Relaxed structures: Fm-3m PtIn2(111) on Im-3m W(100)

3 cells of PtIn2(111) on 5 of W(100), with [10-1] along [01-1]; the film is strained by −1.1% and −4.8% in the plane and +4.1% along its normal. The learned potential PET-MAD placed the film on the substrate, for up to three pairs of terminations. DFT then relaxed up to 6 Å on each side of the interface, with the rest of the substrate held and the rest of the film rigid, and the same atoms of each slab alone.

The interface (24 In, 12 Pt and 40 W atoms), relaxed in r2SCAN+rVV10:
76
Lattice="3.1589 3.1589 0 -9.4765 6.3177 0 0 0 40.32" pbc="T T F"
W -1.573 1.579 7.071
W -4.732 4.738 7.071
W -1.573 4.738 7.071
W -7.891 7.897 7.071
W -4.732 7.897 7.071
W -3.156 3.159 8.466
W 0.002 3.159 8.466
W -9.474 6.318 8.466
W -6.315 6.318 8.466
W -3.156 6.318 8.466
W -1.579 1.579 10.117
W 1.58 1.579 10.117
W -4.738 4.738 10.117
W -1.579 4.738 10.117
W -4.738 7.897 10.117
W 0 0 11.661
W -3.159 3.159 11.661
W 0 3.159 11.661
W -6.318 6.318 11.661
W -3.159 6.318 11.661
W -4.739 4.732 13.217
W -4.741 7.902 13.25
W -1.569 1.583 13.283
W 1.579 1.593 13.28
W -1.574 4.734 13.263
W 0.015 0.021 14.822
W -3.147 3.148 14.831
W 0.018 3.167 14.827
W -6.335 6.34 14.821
W -3.175 6.313 14.773
W -4.778 4.729 16.24
W -1.574 4.734 16.449
W -4.758 7.902 16.427
W -1.549 1.587 16.477
W -7.823 7.916 16.478
W 0.04 3.147 17.9
W -9.336 6.433 17.936
W -3.507 3.476 17.953
W -6.037 5.938 18.032
W -3.293 6.302 18.028
Pt -1.489 4.622 19.521
In -1.905 1.951 19.647
In -7.35 7.828 19.718
In -5.357 3.98 20.394
Pt -4.911 6.586 20.558
Pt -0.07 0.642 20.923
In 0.472 3.274 21.8
In -2.966 4.562 21.825
In -7.357 5.694 21.851
In -4.973 6.382 23.486
In 0.136 0.952 23.624
In -0.777 5.337 23.631
Pt 0.884 3.449 24.61
Pt -3.259 4.591 24.594
Pt -7.433 5.638 24.63
In -1.495 2.775 25.622
In -5.707 3.828 25.622
In -6.76 8.04 25.622
In 0.92 3.52 27.414
In -3.292 4.573 27.414
In -7.504 5.626 27.414
Pt -1.516 2.797 28.437
Pt -5.728 3.85 28.437
Pt -6.781 8.062 28.437
In 0.266 1.018 29.452
In -0.787 5.23 29.452
In -4.999 6.283 29.452
In -1.523 2.807 31.227
In -5.735 3.86 31.227
In -6.788 8.072 31.227
Pt 0.25 1.033 32.274
Pt -0.803 5.245 32.274
Pt -5.015 6.298 32.274
In 0.973 3.47 33.225
In -3.239 4.523 33.225
In -7.451 5.576 33.225

The strained slab of Fm-3m PtIn2(111) alone (24 In and 12 Pt atoms), relaxed in r2SCAN+rVV10:
36
Lattice="3.1589 3.1589 0 -9.4765 6.3177 0 0 0 26.88" pbc="T T F"
In -1.463 2.907 6.693
In -5.675 3.96 6.693
In -6.728 8.172 6.693
Pt 0.305 1.137 7.734
Pt -0.748 5.348 7.734
Pt -4.96 6.402 7.734
In 1.028 3.568 8.745
In -3.184 4.621 8.745
In -7.396 5.674 8.745
In 0.299 1.126 10.51
In -0.754 5.338 10.51
In -4.966 6.391 10.51
Pt 1.014 3.561 11.546
Pt -3.198 4.614 11.546
Pt -7.41 5.667 11.546
In -1.424 2.828 12.538
In -5.636 3.881 12.538
In -6.689 8.093 12.538
In 0.99 3.573 14.33
In -3.221 4.626 14.33
In -7.433 5.679 14.33
Pt -1.446 2.85 15.354
Pt -5.657 3.903 15.354
Pt -6.71 8.115 15.354
In 0.337 1.071 16.369
In -0.716 5.283 16.369
In -4.928 6.336 16.369
In -1.452 2.86 18.143
In -5.664 3.913 18.143
In -6.717 8.125 18.143
Pt 0.321 1.086 19.191
Pt -0.732 5.298 19.191
Pt -4.944 6.351 19.191
In 1.044 3.523 20.141
In -3.168 4.576 20.141
In -7.38 5.629 20.141
